Relaxed crystal structures

Th2OsSi3 (Imm2), relaxed in r2SCAN:
{"group": "Imm2", "cell": {"a": 4.086, "b": 4.231, "c": 14.375}, "sites": [["Th", "2a", 0, 0, 0], ["Th", "2b", 0, 0.5, 0.2443], ["Os", "2a", 0, 0, 0.5819], ["Si", "2a", 0, 0, 0.4176], ["Si", "2b", 0, 0.5, 0.6646], ["Si", "2b", 0, 0.5, 0.8299]]}

Th2IrSi3 (P6/mmm), relaxed in r2SCAN:
{"group": "P6/mmm", "cell": {"a": 8.199, "c": 4.269}, "sites": [["Th", "1a", 0, 0, 0], ["Th", "3f", 0.5, 0, 0], ["Ir", "2d", "1/3", "2/3", 0.5], ["Si", "6m", 0.1666, 0.3332, 0.5]]}

WReAlSi3 (P4mm), relaxed in r2SCAN:
{"group": "P4mm", "cell": {"a": 3.198, "c": 7.894}, "sites": [["W", "1a", 0, 0, 0], ["Re", "1b", 0.5, 0.5, 0.5174], ["Al", "1a", 0, 0, 0.3395], ["Si", "1a", 0, 0, 0.67], ["Si", "1b", 0.5, 0.5, 0.1677], ["Si", "1b", 0.5, 0.5, 0.8401]]}

Re2BeSi3 (P4mm), relaxed in r2SCAN:
{"group": "P4mm", "cell": {"a": 3.102, "c": 7.67}, "sites": [["Re", "1a", 0, 0, 0], ["Re", "1b", 0.5, 0.5, 0.5063], ["Be", "1a", 0, 0, 0.3389], ["Si", "1a", 0, 0, 0.6545], ["Si", "1b", 0.5, 0.5, 0.1833], ["Si", "1b", 0.5, 0.5, 0.8366]]}

Re2BeSi3 (I41md), relaxed in r2SCAN:
{"group": "I4_1md", "cell": {"a": 4.386, "c": 15.309}, "sites": [["Re", "4a", 0, 0, 0], ["Re", "4a", 0, 0, 0.4999], ["Be", "4a", 0, 0, 0.1673], ["Si", "4a", 0, 0, 0.3299], ["Si", "4a", 0, 0, 0.6681], ["Si", "4a", 0, 0, 0.8358]]}

Mn2BeSi3 (I41md), relaxed in r2SCAN:
{"group": "I4_1md", "cell": {"a": 4.131, "c": 14.782}, "sites": [["Mn", "4a", 0, 0, -0.0014], ["Mn", "4a", 0, 0, 0.5], ["Be", "4a", 0, 0, 0.168], ["Si", "4a", 0, 0, 0.3277], ["Si", "4a", 0, 0, 0.6704], ["Si", "4a", 0, 0, 0.834]]}

Th2OsSi3 (P6/mmm), relaxed in r2SCAN:
{"group": "P6/mmm", "cell": {"a": 8.261, "c": 4.195}, "sites": [["Th", "1a", 0, 0, 0], ["Th", "3f", 0.5, 0, 0], ["Os", "2d", "1/3", "2/3", 0.5], ["Si", "6m", 0.1663, 0.3326, 0.5]]}

Re2BeSi3 (I4/mmm), relaxed in r2SCAN:
{"group": "I4/mmm", "cell": {"a": 4.381, "c": 15.369}, "sites": [["Re", "4e", 0, 0, 0.2509], ["Re", "4c", 0, 0.5, 0], ["Be", "4e", 0, 0, 0.0752], ["Si", "4e", 0, 0, 0.4193], ["Si", "8g", 0, 0.5, 0.1633]]}
